Relaxed crystal structures

BaPdIn3 (Cmcm), relaxed in r2SCAN:
{"group": "Cmcm", "cell": {"a": 7.008, "b": 11.506, "c": 6.716}, "sites": [["Ba", "4c", 0, 0.2404, 0.25], ["Pd", "4c", 0, 0.8943, 0.25], ["In", "4c", 0, 0.6604, 0.25], ["In", "8e", 0.2546, 0, 0]]}

Mg2Pd5 (C2/c), relaxed in r2SCAN:
{"group": "C2/c", "cell": {"a": 12.483, "b": 4.721, "c": 7.297, "beta": 94.51}, "sites": [["Mg", "8f", 0.0789, 0.191, 0.1038], ["Pd", "4e", 0, 0.6915, 0.25], ["Pd", "8f", 0.1397, 0.3172, 0.4601], ["Pd", "8f", 0.2142, 0.1769, 0.8182]]}

Sr2Pd3 (Cmce), relaxed in r2SCAN:
{"group": "Cmce", "cell": {"a": 5.589, "b": 10.085, "c": 8.31}, "sites": [["Sr", "8f", 0, 0.155, 0.4039], ["Pd", "4a", 0, 0, 0], ["Pd", "8e", 0.25, 0.4026, 0.25]]}

BaPt2In4 (Pnma), relaxed in r2SCAN:
{"group": "Pnma", "cell": {"a": 18.891, "b": 4.533, "c": 7.958}, "sites": [["Ba", "4c", 0.118, 0.25, 0.0254], ["Pt", "4c", 0.2337, 0.25, 0.545], ["Pt", "4c", 0.4591, 0.25, 0.8341], ["In", "4c", 0.0919, 0.25, 0.5003], ["In", "4c", 0.2984, 0.25, 0.2355], ["In", "4c", 0.3102, 0.25, 0.843], ["In", "4c", 0.4613, 0.25, 0.2289]]}

Mg2Pd5 (C2/m), relaxed in r2SCAN:
{"group": "C2/m", "cell": {"a": 8.783, "b": 3.912, "c": 6.328, "beta": 98.57}, "sites": [["Mg", "4i", 0.4249, 0, 0.2701], ["Pd", "2a", 0, 0, 0], ["Pd", "4i", 0.1402, 0, 0.4298], ["Pd", "4i", 0.2842, 0, 0.8525]]}
